Relaxed structures from a DFT study of an adlayer of atomic Al on Ru(10-11)

They can include metastable forms and reference structures, such as a clean host or a free molecule. Learned potentials proposed many of the starting structures, and made any amorphous part.

A slab (AlRu56), relaxed in rev-vdW-DF2 with the first 28 atoms held:
57
Lattice="9.7555 0 0 -4.8777 9.4871 0 0 0 22.5" pbc="T T F"
Ru 3.493 0 6
Ru 8.371 1.355 6
Ru 3.493 2.711 6
Ru -1.385 4.066 6
Ru 3.493 5.421 6
Ru -1.385 6.777 6
Ru 3.493 8.132 6
Ru 0.866 0 6.343
Ru 5.743 1.355 6.343
Ru 0.866 2.711 6.343
Ru 5.744 4.066 6.343
Ru 0.866 5.421 6.343
Ru 5.744 6.777 6.343
Ru 0.866 8.132 6.343
Ru 7.241 0 8.058
Ru 2.363 1.355 8.058
Ru 7.241 2.711 8.058
Ru 2.363 4.066 8.058
Ru -2.515 5.421 8.058
Ru 2.363 6.777 8.058
Ru -2.515 8.132 8.058
Ru 4.614 0 8.401
Ru -0.264 1.355 8.401
Ru 4.614 2.711 8.401
Ru -0.264 4.066 8.401
Ru 4.614 5.421 8.401
Ru -0.264 6.777 8.401
Ru 4.614 8.132 8.401
Ru 6.096 1.369 10.131
Ru 6.095 4.065 10.13
Ru 1.229 5.434 10.138
Ru -3.647 9.486 10.136
Ru 1.23 2.715 10.162
Ru 6.094 6.781 10.155
Ru 1.216 8.141 10.153
Ru 8.349 0.018 10.492
Ru 3.476 1.362 10.485
Ru 8.352 2.715 10.507
Ru 3.474 4.067 10.485
Ru -1.407 5.412 10.495
Ru 3.472 6.791 10.482
Ru -1.405 8.127 10.484
Ru 4.997 0.007 12.141
Ru 5.011 2.717 12.148
Ru 4.996 5.424 12.141
Ru 0.13 6.793 12.14
Ru 5.008 8.126 12.142
Ru 0.166 1.332 12.167
Ru 0.167 4.094 12.168
Ru 2.376 2.716 12.438
Ru 2.352 5.446 12.426
Ru -2.54 6.784 12.428
Ru 2.338 8.134 12.426
Ru -2.525 9.474 12.428
Ru 7.188 1.313 12.474
Ru 7.185 4.119 12.472
Al -1.019 2.713 13.886

A slab (AlRu56), relaxed in rev-vdW-DF2 with the first 28 atoms held:
57
Lattice="9.7555 0 0 -4.8777 9.4871 0 0 0 22.5" pbc="T T F"
Ru 3.493 0 6
Ru 8.371 1.355 6
Ru 3.493 2.711 6
Ru -1.385 4.066 6
Ru 3.493 5.421 6
Ru -1.385 6.777 6
Ru 3.493 8.132 6
Ru 0.866 0 6.343
Ru 5.743 1.355 6.343
Ru 0.866 2.711 6.343
Ru 5.744 4.066 6.343
Ru 0.866 5.421 6.343
Ru 5.744 6.777 6.343
Ru 0.866 8.132 6.343
Ru 7.241 0 8.058
Ru 2.363 1.355 8.058
Ru 7.241 2.711 8.058
Ru 2.363 4.066 8.058
Ru -2.515 5.421 8.058
Ru 2.363 6.777 8.058
Ru -2.515 8.132 8.058
Ru 4.614 0 8.401
Ru -0.264 1.355 8.401
Ru 4.614 2.711 8.401
Ru -0.264 4.066 8.401
Ru 4.614 5.421 8.401
Ru -0.264 6.777 8.401
Ru 4.614 8.132 8.401
Ru 1.222 0.005 10.158
Ru 6.1 1.362 10.158
Ru 1.222 2.72 10.158
Ru 6.101 4.077 10.157
Ru 1.225 5.422 10.158
Ru 6.106 6.783 10.152
Ru 1.222 8.147 10.158
Ru 8.354 0.002 10.479
Ru 3.474 1.361 10.494
Ru 8.351 2.716 10.494
Ru 3.479 4.071 10.476
Ru -1.398 5.408 10.477
Ru 3.466 6.782 10.494
Ru -1.403 8.153 10.474
Ru 0.131 1.353 12.148
Ru 5.014 5.425 12.147
Ru 0.066 6.786 12.133
Ru 5.014 8.137 12.148
Ru 5.009 0.016 12.16
Ru 5.007 2.725 12.151
Ru 0.135 4.064 12.162
Ru 7.219 1.38 12.429
Ru 2.342 2.697 12.431
Ru 7.23 4.078 12.433
Ru -2.55 6.782 12.431
Ru -2.527 9.486 12.435
Ru 2.384 5.381 12.475
Ru 2.378 8.188 12.475
Al 1.262 6.772 14.255

A slab (Al4Ru56), relaxed in rev-vdW-DF2 with the first 28 atoms held:
60
Lattice="9.7555 0 0 -4.8777 9.4871 0 0 0 22.5" pbc="T T F"
Ru 3.493 0 6
Ru 8.371 1.355 6
Ru 3.493 2.711 6
Ru -1.385 4.066 6
Ru 3.493 5.421 6
Ru -1.385 6.777 6
Ru 3.493 8.132 6
Ru 0.866 0 6.343
Ru 5.743 1.355 6.343
Ru 0.866 2.711 6.343
Ru 5.744 4.066 6.343
Ru 0.866 5.421 6.343
Ru 5.744 6.777 6.343
Ru 0.866 8.132 6.343
Ru 7.241 0 8.058
Ru 2.363 1.355 8.058
Ru 7.241 2.711 8.058
Ru 2.363 4.066 8.058
Ru -2.515 5.421 8.058
Ru 2.363 6.777 8.058
Ru -2.515 8.132 8.058
Ru 4.614 0 8.401
Ru -0.264 1.355 8.401
Ru 4.614 2.711 8.401
Ru -0.264 4.066 8.401
Ru 4.614 5.421 8.401
Ru -0.264 6.777 8.401
Ru 4.614 8.132 8.401
Ru 1.198 0.005 10.126
Ru 6.107 1.364 10.135
Ru 1.217 2.704 10.107
Ru 6.091 4.08 10.123
Ru 1.215 5.418 10.124
Ru 6.09 6.792 10.108
Ru 1.23 8.136 10.135
Ru 8.347 0.006 10.463
Ru 3.461 1.348 10.507
Ru -1.407 2.745 10.48
Ru 3.462 4.056 10.497
Ru -1.416 5.442 10.5
Ru 3.468 6.757 10.48
Ru -1.416 8.146 10.511
Ru 0.095 1.355 12.128
Ru 5.018 5.442 12.15
Ru 4.975 8.139 12.126
Ru 5.074 0.007 12.187
Ru 5.054 2.706 12.172
Ru 0.139 4.052 12.155
Ru 0.177 6.791 12.179
Ru 7.275 1.361 12.434
Ru 2.398 8.14 12.433
Ru 2.283 0.006 12.484
Ru 2.296 2.723 12.483
Ru 7.226 4.031 12.47
Ru 2.348 5.469 12.469
Ru -2.582 6.775 12.484
Al 3.887 4.113 13.938
Al -0.995 5.381 13.94
Al 3.85 1.362 13.966
Al -1.025 8.137 13.965

A slab (Al4Ru56), relaxed in rev-vdW-DF2 with the first 28 atoms held:
60
Lattice="9.7555 0 0 -4.8777 9.4871 0 0 0 22.5" pbc="T T F"
Ru 3.493 0 6
Ru 8.371 1.355 6
Ru 3.493 2.711 6
Ru -1.385 4.066 6
Ru 3.493 5.421 6
Ru -1.385 6.777 6
Ru 3.493 8.132 6
Ru 0.866 0 6.343
Ru 5.743 1.355 6.343
Ru 0.866 2.711 6.343
Ru 5.744 4.066 6.343
Ru 0.866 5.421 6.343
Ru 5.744 6.777 6.343
Ru 0.866 8.132 6.343
Ru 7.241 0 8.058
Ru 2.363 1.355 8.058
Ru 7.241 2.711 8.058
Ru 2.363 4.066 8.058
Ru -2.515 5.421 8.058
Ru 2.363 6.777 8.058
Ru -2.515 8.132 8.058
Ru 4.614 0 8.401
Ru -0.264 1.355 8.401
Ru 4.614 2.711 8.401
Ru -0.264 4.066 8.401
Ru 4.614 5.421 8.401
Ru -0.264 6.777 8.401
Ru 4.614 8.132 8.401
Ru 1.212 0.002 10.131
Ru 6.102 1.357 10.12
Ru 1.212 2.722 10.111
Ru 6.101 4.079 10.146
Ru 1.213 5.413 10.111
Ru 6.098 6.785 10.096
Ru 1.222 8.133 10.128
Ru 3.464 1.361 10.507
Ru 8.345 2.711 10.479
Ru 3.462 4.064 10.504
Ru -1.414 5.445 10.479
Ru 3.46 6.767 10.487
Ru -1.412 8.151 10.502
Ru 3.467 9.486 10.488
Ru 0.131 1.379 12.141
Ru 0.11 4.068 12.13
Ru 5.016 8.115 12.141
Ru 5.066 0.007 12.172
Ru 5.062 2.718 12.174
Ru 5.026 5.436 12.155
Ru 0.14 6.758 12.153
Ru 7.259 4.078 12.43
Ru 7.253 1.398 12.487
Ru 2.297 2.727 12.488
Ru 2.311 5.457 12.458
Ru -2.551 6.741 12.459
Ru 2.353 8.099 12.479
Ru -2.564 9.482 12.495
Al 3.871 4.122 13.936
Al -0.992 8.08 13.937
Al 3.917 9.481 13.921
Al 3.875 1.363 13.962

A slab (Al4Ru56), relaxed in rev-vdW-DF2 with the first 28 atoms held:
60
Lattice="9.7555 0 0 -4.8777 9.4871 0 0 0 22.5" pbc="T T F"
Ru 3.493 0 6
Ru 8.371 1.355 6
Ru 3.493 2.711 6
Ru -1.385 4.066 6
Ru 3.493 5.421 6
Ru -1.385 6.777 6
Ru 3.493 8.132 6
Ru 0.866 0 6.343
Ru 5.743 1.355 6.343
Ru 0.866 2.711 6.343
Ru 5.744 4.066 6.343
Ru 0.866 5.421 6.343
Ru 5.744 6.777 6.343
Ru 0.866 8.132 6.343
Ru 7.241 0 8.058
Ru 2.363 1.355 8.058
Ru 7.241 2.711 8.058
Ru 2.363 4.066 8.058
Ru -2.515 5.421 8.058
Ru 2.363 6.777 8.058
Ru -2.515 8.132 8.058
Ru 4.614 0 8.401
Ru -0.264 1.355 8.401
Ru 4.614 2.711 8.401
Ru -0.264 4.066 8.401
Ru 4.614 5.421 8.401
Ru -0.264 6.777 8.401
Ru 4.614 8.132 8.401
Ru 1.233 0.006 10.114
Ru 6.092 1.351 10.111
Ru 1.215 2.711 10.126
Ru 6.1 4.065 10.12
Ru 1.22 5.426 10.123
Ru 6.092 6.783 10.13
Ru 1.213 8.146 10.114
Ru 8.338 0.005 10.493
Ru 3.467 1.378 10.479
Ru 8.34 2.71 10.494
Ru 3.471 4.072 10.502
Ru -1.409 5.425 10.503
Ru 3.46 6.783 10.496
Ru -1.412 8.118 10.48
Ru 4.977 0 12.129
Ru 5.028 8.155 12.147
Ru 0.151 1.337 12.152
Ru 5.026 2.693 12.154
Ru 0.171 4.067 12.154
Ru 5.051 5.427 12.157
Ru 0.151 6.798 12.151
Ru 2.358 0.005 12.415
Ru 7.189 1.314 12.46
Ru 2.351 2.66 12.475
Ru 7.213 4.061 12.506
Ru 2.337 5.431 12.509
Ru -2.523 6.839 12.481
Ru 2.313 8.18 12.465
Al -0.986 2.648 13.93
Al 3.901 4.021 13.94
Al -0.971 5.468 13.938
Al 3.903 6.841 13.93

A slab (Al7Ru56), relaxed in rev-vdW-DF2 with the first 28 atoms held:
63
Lattice="9.7555 0 0 -4.8777 9.4871 0 0 0 22.5" pbc="T T F"
Ru 3.493 0 6
Ru 8.371 1.355 6
Ru 3.493 2.711 6
Ru -1.385 4.066 6
Ru 3.493 5.421 6
Ru -1.385 6.777 6
Ru 3.493 8.132 6
Ru 0.866 0 6.343
Ru 5.743 1.355 6.343
Ru 0.866 2.711 6.343
Ru 5.744 4.066 6.343
Ru 0.866 5.421 6.343
Ru 5.744 6.777 6.343
Ru 0.866 8.132 6.343
Ru 7.241 0 8.058
Ru 2.363 1.355 8.058
Ru 7.241 2.711 8.058
Ru 2.363 4.066 8.058
Ru -2.515 5.421 8.058
Ru 2.363 6.777 8.058
Ru -2.515 8.132 8.058
Ru 4.614 0 8.401
Ru -0.264 1.355 8.401
Ru 4.614 2.711 8.401
Ru -0.264 4.066 8.401
Ru 4.614 5.421 8.401
Ru -0.264 6.777 8.401
Ru 4.614 8.132 8.401
Ru 1.22 0.003 10.11
Ru 6.097 1.358 10.11
Ru 1.22 2.714 10.11
Ru 6.097 4.069 10.11
Ru 1.22 5.424 10.111
Ru 6.098 6.78 10.11
Ru 1.22 8.135 10.111
Ru 8.351 0.003 10.489
Ru 3.473 1.358 10.489
Ru 8.351 2.714 10.489
Ru 3.473 4.069 10.489
Ru -1.405 5.424 10.489
Ru 3.473 6.78 10.489
Ru -1.405 8.135 10.489
Ru 5.04 0.002 12.158
Ru 0.162 1.358 12.158
Ru 5.04 2.713 12.158
Ru 0.162 4.068 12.158
Ru 5.04 5.423 12.158
Ru 0.162 6.779 12.158
Ru 5.04 8.134 12.158
Ru 2.342 0.001 12.481
Ru 7.22 1.356 12.481
Ru 2.342 2.712 12.481
Ru 7.22 4.066 12.481
Ru 2.343 5.422 12.481
Ru -2.535 6.777 12.481
Ru 2.343 8.132 12.481
Al 8.789 0.002 14.001
Al 3.909 1.357 14.002
Al -0.968 2.712 14.002
Al 3.913 4.067 14.001
Al -0.967 5.422 14.001
Al 3.912 6.777 14.001
Al -0.967 8.133 14.001

A slab (Al7Ru56), relaxed in rev-vdW-DF2 with the first 28 atoms held:
63
Lattice="9.7555 0 0 -4.8777 9.4871 0 0 0 22.5" pbc="T T F"
Ru 3.493 0 6
Ru 8.371 1.355 6
Ru 3.493 2.711 6
Ru -1.385 4.066 6
Ru 3.493 5.421 6
Ru -1.385 6.777 6
Ru 3.493 8.132 6
Ru 0.866 0 6.343
Ru 5.743 1.355 6.343
Ru 0.866 2.711 6.343
Ru 5.744 4.066 6.343
Ru 0.866 5.421 6.343
Ru 5.744 6.777 6.343
Ru 0.866 8.132 6.343
Ru 7.241 0 8.058
Ru 2.363 1.355 8.058
Ru 7.241 2.711 8.058
Ru 2.363 4.066 8.058
Ru -2.515 5.421 8.058
Ru 2.363 6.777 8.058
Ru -2.515 8.132 8.058
Ru 4.614 0 8.401
Ru -0.264 1.355 8.401
Ru 4.614 2.711 8.401
Ru -0.264 4.066 8.401
Ru 4.614 5.421 8.401
Ru -0.264 6.777 8.401
Ru 4.614 8.132 8.401
Ru 1.223 0 10.114
Ru 6.093 1.352 10.125
Ru 1.216 2.72 10.109
Ru 6.1 4.067 10.119
Ru 1.196 5.431 10.104
Ru 6.11 6.785 10.133
Ru 1.218 8.133 10.086
Ru 3.466 1.372 10.494
Ru 8.357 2.693 10.485
Ru 3.463 4.079 10.496
Ru -1.404 5.41 10.485
Ru 3.472 6.784 10.502
Ru -1.4 8.151 10.462
Ru 3.468 9.484 10.501
Ru 5.023 5.43 12.146
Ru 0.142 6.801 12.127
Ru 0.129 9.476 12.141
Ru 0.175 1.35 12.164
Ru 5.029 2.721 12.161
Ru 0.157 4.061 12.168
Ru 5.037 8.131 12.187
Ru 7.206 1.359 12.481
Ru 2.346 2.703 12.496
Ru 7.231 4.057 12.48
Ru 2.335 5.427 12.507
Ru -2.486 6.829 12.488
Ru 2.311 8.141 12.47
Ru -2.523 9.456 12.47
Al 8.757 0.009 14
Al 3.914 1.308 13.96
Al -0.969 2.712 13.996
Al 3.856 4.07 14.049
Al -0.882 5.498 13.984
Al 3.813 6.787 14.053
Al 6.209 5.494 14.42

A slab (Al9Ru56), relaxed in rev-vdW-DF2 with the first 28 atoms held:
65
Lattice="9.7555 0 0 -4.8777 9.4871 0 0 0 22.5" pbc="T T F"
Ru 3.493 0 6
Ru 8.371 1.355 6
Ru 3.493 2.711 6
Ru -1.385 4.066 6
Ru 3.493 5.421 6
Ru -1.385 6.777 6
Ru 3.493 8.132 6
Ru 0.866 0 6.343
Ru 5.743 1.355 6.343
Ru 0.866 2.711 6.343
Ru 5.744 4.066 6.343
Ru 0.866 5.421 6.343
Ru 5.744 6.777 6.343
Ru 0.866 8.132 6.343
Ru 7.241 0 8.058
Ru 2.363 1.355 8.058
Ru 7.241 2.711 8.058
Ru 2.363 4.066 8.058
Ru -2.515 5.421 8.058
Ru 2.363 6.777 8.058
Ru -2.515 8.132 8.058
Ru 4.614 0 8.401
Ru -0.264 1.355 8.401
Ru 4.614 2.711 8.401
Ru -0.264 4.066 8.401
Ru 4.614 5.421 8.401
Ru -0.264 6.777 8.401
Ru 4.614 8.132 8.401
Ru 1.227 0.001 10.131
Ru 6.096 1.361 10.105
Ru 1.218 2.711 10.107
Ru 6.101 4.071 10.129
Ru 1.201 5.429 10.09
Ru 6.098 6.779 10.128
Ru 1.202 8.134 10.089
Ru 8.343 0.002 10.49
Ru 3.482 1.371 10.478
Ru 8.359 2.701 10.478
Ru 3.465 4.069 10.492
Ru -1.394 5.415 10.485
Ru 3.46 6.777 10.499
Ru -1.393 8.142 10.484
Ru 5.013 5.422 12.148
Ru 5.013 8.136 12.147
Ru 5.045 0.015 12.159
Ru 0.156 1.352 12.155
Ru 5.035 2.72 12.156
Ru 0.165 4.056 12.156
Ru 0.16 6.78 12.157
Ru 2.369 0.004 12.505
Ru 7.223 1.369 12.479
Ru 2.346 2.7 12.481
Ru 7.247 4.065 12.507
Ru 2.344 5.42 12.501
Ru -2.514 6.777 12.484
Ru 2.345 8.136 12.499
Al 3.938 1.376 14.013
Al -0.938 2.694 14.014
Al -0.815 5.409 14.037
Al -0.818 8.148 14.037
Al 8.709 0.014 14.06
Al 3.833 4.055 14.06
Al 3.8 6.778 14.07
Al 6.191 5.38 14.456
Al -3.569 8.178 14.455

A slab (Al9Ru56), relaxed in rev-vdW-DF2 with the first 28 atoms held:
65
Lattice="9.7555 0 0 -4.8777 9.4871 0 0 0 22.5" pbc="T T F"
Ru 3.493 0 6
Ru 8.371 1.355 6
Ru 3.493 2.711 6
Ru -1.385 4.066 6
Ru 3.493 5.421 6
Ru -1.385 6.777 6
Ru 3.493 8.132 6
Ru 0.866 0 6.343
Ru 5.743 1.355 6.343
Ru 0.866 2.711 6.343
Ru 5.744 4.066 6.343
Ru 0.866 5.421 6.343
Ru 5.744 6.777 6.343
Ru 0.866 8.132 6.343
Ru 7.241 0 8.058
Ru 2.363 1.355 8.058
Ru 7.241 2.711 8.058
Ru 2.363 4.066 8.058
Ru -2.515 5.421 8.058
Ru 2.363 6.777 8.058
Ru -2.515 8.132 8.058
Ru 4.614 0 8.401
Ru -0.264 1.355 8.401
Ru 4.614 2.711 8.401
Ru -0.264 4.066 8.401
Ru 4.614 5.421 8.401
Ru -0.264 6.777 8.401
Ru 4.614 8.132 8.401
Ru 1.225 0.002 10.116
Ru 6.093 1.366 10.107
Ru 1.214 2.716 10.123
Ru 6.086 4.068 10.114
Ru 1.21 5.426 10.115
Ru 6.096 6.778 10.123
Ru 1.22 8.127 10.106
Ru 8.351 0.003 10.493
Ru 3.479 1.354 10.47
Ru 8.354 2.699 10.482
Ru 3.478 4.067 10.501
Ru -1.4 5.421 10.499
Ru 3.478 6.792 10.478
Ru -1.396 8.138 10.468
Ru 5.036 0.002 12.133
Ru 0.135 4.059 12.146
Ru 5.013 5.431 12.146
Ru 0.152 1.352 12.165
Ru 5.027 2.703 12.17
Ru 0.151 6.788 12.171
Ru 5.03 8.138 12.166
Ru 2.342 0.001 12.481
Ru 7.217 1.354 12.483
Ru 2.356 2.689 12.49
Ru 7.234 4.058 12.508
Ru 2.357 5.43 12.506
Ru -2.521 6.798 12.484
Ru 2.339 8.134 12.481
Al 8.776 0.001 14.019
Al 3.934 1.329 14.014
Al -0.946 8.161 14.014
Al -1.038 2.689 14.066
Al 3.958 4.047 14.067
Al -0.922 5.442 14.066
Al 3.834 6.8 14.067
Al 1.319 4.027 14.445
Al 6.195 5.474 14.445

A slab (Al9Ru56), relaxed in rev-vdW-DF2 with the first 28 atoms held:
65
Lattice="9.7555 0 0 -4.8777 9.4871 0 0 0 22.5" pbc="T T F"
Ru 3.493 0 6
Ru 8.371 1.355 6
Ru 3.493 2.711 6
Ru -1.385 4.066 6
Ru 3.493 5.421 6
Ru -1.385 6.777 6
Ru 3.493 8.132 6
Ru 0.866 0 6.343
Ru 5.743 1.355 6.343
Ru 0.866 2.711 6.343
Ru 5.744 4.066 6.343
Ru 0.866 5.421 6.343
Ru 5.744 6.777 6.343
Ru 0.866 8.132 6.343
Ru 7.241 0 8.058
Ru 2.363 1.355 8.058
Ru 7.241 2.711 8.058
Ru 2.363 4.066 8.058
Ru -2.515 5.421 8.058
Ru 2.363 6.777 8.058
Ru -2.515 8.132 8.058
Ru 4.614 0 8.401
Ru -0.264 1.355 8.401
Ru 4.614 2.711 8.401
Ru -0.264 4.066 8.401
Ru 4.614 5.421 8.401
Ru -0.264 6.777 8.401
Ru 4.614 8.132 8.401
Ru 1.207 -0.001 10.095
Ru 6.102 1.364 10.126
Ru 1.207 2.716 10.1
Ru 6.102 4.063 10.126
Ru 1.207 5.428 10.095
Ru 6.095 6.785 10.122
Ru 1.216 8.131 10.12
Ru 3.468 1.369 10.497
Ru -1.388 2.712 10.459
Ru 3.47 4.057 10.498
Ru -1.396 5.431 10.495
Ru 3.475 6.769 10.48
Ru -1.399 8.143 10.482
Ru 3.482 9.482 10.495
Ru 5.017 0.006 12.137
Ru 5.017 5.418 12.136
Ru 0.165 1.361 12.154
Ru 5.028 2.713 12.186
Ru 0.163 4.066 12.153
Ru 0.154 6.788 12.172
Ru 5.031 8.124 12.169
Ru 7.24 1.375 12.485
Ru 2.344 2.711 12.479
Ru 7.24 4.047 12.488
Ru 2.347 5.427 12.503
Ru -2.519 6.784 12.488
Ru 2.357 8.124 12.488
Ru -2.531 9.484 12.503
Al 8.898 0.004 14.032
Al -0.927 2.712 14.011
Al -0.858 5.42 14.034
Al 3.821 1.358 14.063
Al 3.822 4.066 14.064
Al 3.856 6.77 14.06
Al -1.024 8.143 14.062
Al 6.199 0.037 14.423
Al 6.199 5.391 14.424

A slab (Al9Ru56), relaxed in rev-vdW-DF2 with the first 28 atoms held:
65
Lattice="9.7555 0 0 -4.8777 9.4871 0 0 0 22.5" pbc="T T F"
Ru 3.493 0 6
Ru 8.371 1.355 6
Ru 3.493 2.711 6
Ru -1.385 4.066 6
Ru 3.493 5.421 6
Ru -1.385 6.777 6
Ru 3.493 8.132 6
Ru 0.866 0 6.343
Ru 5.743 1.355 6.343
Ru 0.866 2.711 6.343
Ru 5.744 4.066 6.343
Ru 0.866 5.421 6.343
Ru 5.744 6.777 6.343
Ru 0.866 8.132 6.343
Ru 7.241 0 8.058
Ru 2.363 1.355 8.058
Ru 7.241 2.711 8.058
Ru 2.363 4.066 8.058
Ru -2.515 5.421 8.058
Ru 2.363 6.777 8.058
Ru -2.515 8.132 8.058
Ru 4.614 0 8.401
Ru -0.264 1.355 8.401
Ru 4.614 2.711 8.401
Ru -0.264 4.066 8.401
Ru 4.614 5.421 8.401
Ru -0.264 6.777 8.401
Ru 4.614 8.132 8.401
Ru 1.226 0.007 10.124
Ru 6.102 1.355 10.122
Ru 1.198 2.719 10.102
Ru 6.116 4.07 10.146
Ru 1.21 5.427 10.07
Ru 6.117 6.779 10.147
Ru 1.2 8.127 10.102
Ru 3.476 1.379 10.49
Ru 8.357 2.691 10.484
Ru 3.468 4.068 10.504
Ru -1.394 5.423 10.465
Ru 3.468 6.777 10.504
Ru -1.398 8.155 10.483
Ru 3.472 9.469 10.486
Ru 0.155 4.091 12.124
Ru 0.153 6.756 12.126
Ru 5.035 0.019 12.163
Ru 0.156 1.34 12.161
Ru 5.024 2.722 12.153
Ru 5.012 5.423 12.156
Ru 5.024 8.127 12.152
Ru 2.373 0.004 12.499
Ru 7.248 1.355 12.496
Ru 2.332 2.714 12.509
Ru 7.285 4.095 12.517
Ru 2.318 5.425 12.483
Ru -2.474 6.75 12.514
Ru 2.333 8.133 12.509
Al -0.818 2.762 13.982
Al -0.821 8.084 13.983
Al 8.724 0.004 14.06
Al 3.85 1.357 14.061
Al 3.799 4.071 14.058
Al 3.797 6.776 14.059
Al 6.209 2.675 14.457
Al 6.246 5.422 14.458
Al -3.55 8.168 14.454

A slab (Al11Ru56), relaxed in rev-vdW-DF2 with the first 28 atoms held:
67
Lattice="9.7555 0 0 -4.8777 9.4871 0 0 0 22.5" pbc="T T F"
Ru 3.493 0 6
Ru 8.371 1.355 6
Ru 3.493 2.711 6
Ru -1.385 4.066 6
Ru 3.493 5.421 6
Ru -1.385 6.777 6
Ru 3.493 8.132 6
Ru 0.866 0 6.343
Ru 5.743 1.355 6.343
Ru 0.866 2.711 6.343
Ru 5.744 4.066 6.343
Ru 0.866 5.421 6.343
Ru 5.744 6.777 6.343
Ru 0.866 8.132 6.343
Ru 7.241 0 8.058
Ru 2.363 1.355 8.058
Ru 7.241 2.711 8.058
Ru 2.363 4.066 8.058
Ru -2.515 5.421 8.058
Ru 2.363 6.777 8.058
Ru -2.515 8.132 8.058
Ru 4.614 0 8.401
Ru -0.264 1.355 8.401
Ru 4.614 2.711 8.401
Ru -0.264 4.066 8.401
Ru 4.614 5.421 8.401
Ru -0.264 6.777 8.401
Ru 4.614 8.132 8.401
Ru 6.108 1.358 10.144
Ru 1.215 2.72 10.079
Ru 6.102 4.066 10.134
Ru 1.219 5.429 10.111
Ru 6.097 6.775 10.113
Ru 1.224 8.136 10.133
Ru -3.662 9.483 10.08
Ru 3.466 1.355 10.495
Ru -1.389 2.714 10.467
Ru 3.475 4.06 10.489
Ru -1.395 5.43 10.491
Ru 3.482 6.769 10.491
Ru -1.402 8.138 10.489
Ru 3.489 9.486 10.467
Ru 0.163 1.359 12.118
Ru 0.157 4.076 12.142
Ru 5.034 8.128 12.145
Ru 5.011 0.009 12.155
Ru 5.01 2.705 12.156
Ru 5.021 5.409 12.159
Ru 0.146 6.792 12.158
Ru 7.275 1.358 12.527
Ru 2.335 2.717 12.488
Ru 7.262 4.045 12.51
Ru 2.368 5.437 12.516
Ru -2.506 6.764 12.52
Ru 2.383 8.159 12.507
Ru -2.543 9.483 12.49
Al 9.061 0.019 14.062
Al 3.763 1.357 14.064
Al -0.692 2.698 14.063
Al 3.789 4.058 14.071
Al -0.878 5.389 14.084
Al 3.993 6.812 14.08
Al -1.084 8.142 14.073
Al 6.172 0.007 14.48
Al 6.174 2.709 14.478
Al 6.205 5.444 14.492
Al 1.327 6.758 14.497

A slab (Al11Ru56), relaxed in rev-vdW-DF2 with the first 28 atoms held:
67
Lattice="9.7555 0 0 -4.8777 9.4871 0 0 0 22.5" pbc="T T F"
Ru 3.493 0 6
Ru 8.371 1.355 6
Ru 3.493 2.711 6
Ru -1.385 4.066 6
Ru 3.493 5.421 6
Ru -1.385 6.777 6
Ru 3.493 8.132 6
Ru 0.866 0 6.343
Ru 5.743 1.355 6.343
Ru 0.866 2.711 6.343
Ru 5.744 4.066 6.343
Ru 0.866 5.421 6.343
Ru 5.744 6.777 6.343
Ru 0.866 8.132 6.343
Ru 7.241 0 8.058
Ru 2.363 1.355 8.058
Ru 7.241 2.711 8.058
Ru 2.363 4.066 8.058
Ru -2.515 5.421 8.058
Ru 2.363 6.777 8.058
Ru -2.515 8.132 8.058
Ru 4.614 0 8.401
Ru -0.264 1.355 8.401
Ru 4.614 2.711 8.401
Ru -0.264 4.066 8.401
Ru 4.614 5.421 8.401
Ru -0.264 6.777 8.401
Ru 4.614 8.132 8.401
Ru 1.222 0.005 10.121
Ru 6.097 1.364 10.112
Ru 1.219 2.704 10.111
Ru 6.099 4.071 10.133
Ru 1.216 5.428 10.108
Ru 6.103 6.773 10.132
Ru 1.215 8.136 10.088
Ru 3.49 1.353 10.466
Ru -1.389 2.702 10.495
Ru 3.474 4.068 10.502
Ru -1.39 5.419 10.476
Ru 3.474 6.786 10.481
Ru -1.392 8.137 10.48
Ru 3.477 9.486 10.483
Ru 5.033 0.015 12.149
Ru 5.019 2.711 12.149
Ru 0.146 4.063 12.138
Ru 0.152 6.785 12.149
Ru 5.015 8.132 12.143
Ru 0.146 1.339 12.18
Ru 5.01 5.433 12.159
Ru 2.374 -0.001 12.498
Ru 7.24 1.353 12.491
Ru 2.362 2.686 12.5
Ru 7.263 4.08 12.546
Ru 2.351 5.433 12.499
Ru -2.503 6.782 12.5
Ru 2.339 8.137 12.495
Al 3.854 1.331 14.081
Al -0.903 2.67 14.073
Al 3.913 4.061 14.06
Al -0.833 5.46 14.075
Al 3.793 6.804 14.074
Al -0.771 8.158 14.053
Al 3.817 9.473 14.067
Al 6.179 2.62 14.484
Al 1.344 4.003 14.47
Al 6.176 5.45 14.491
Al -3.563 8.221 14.454
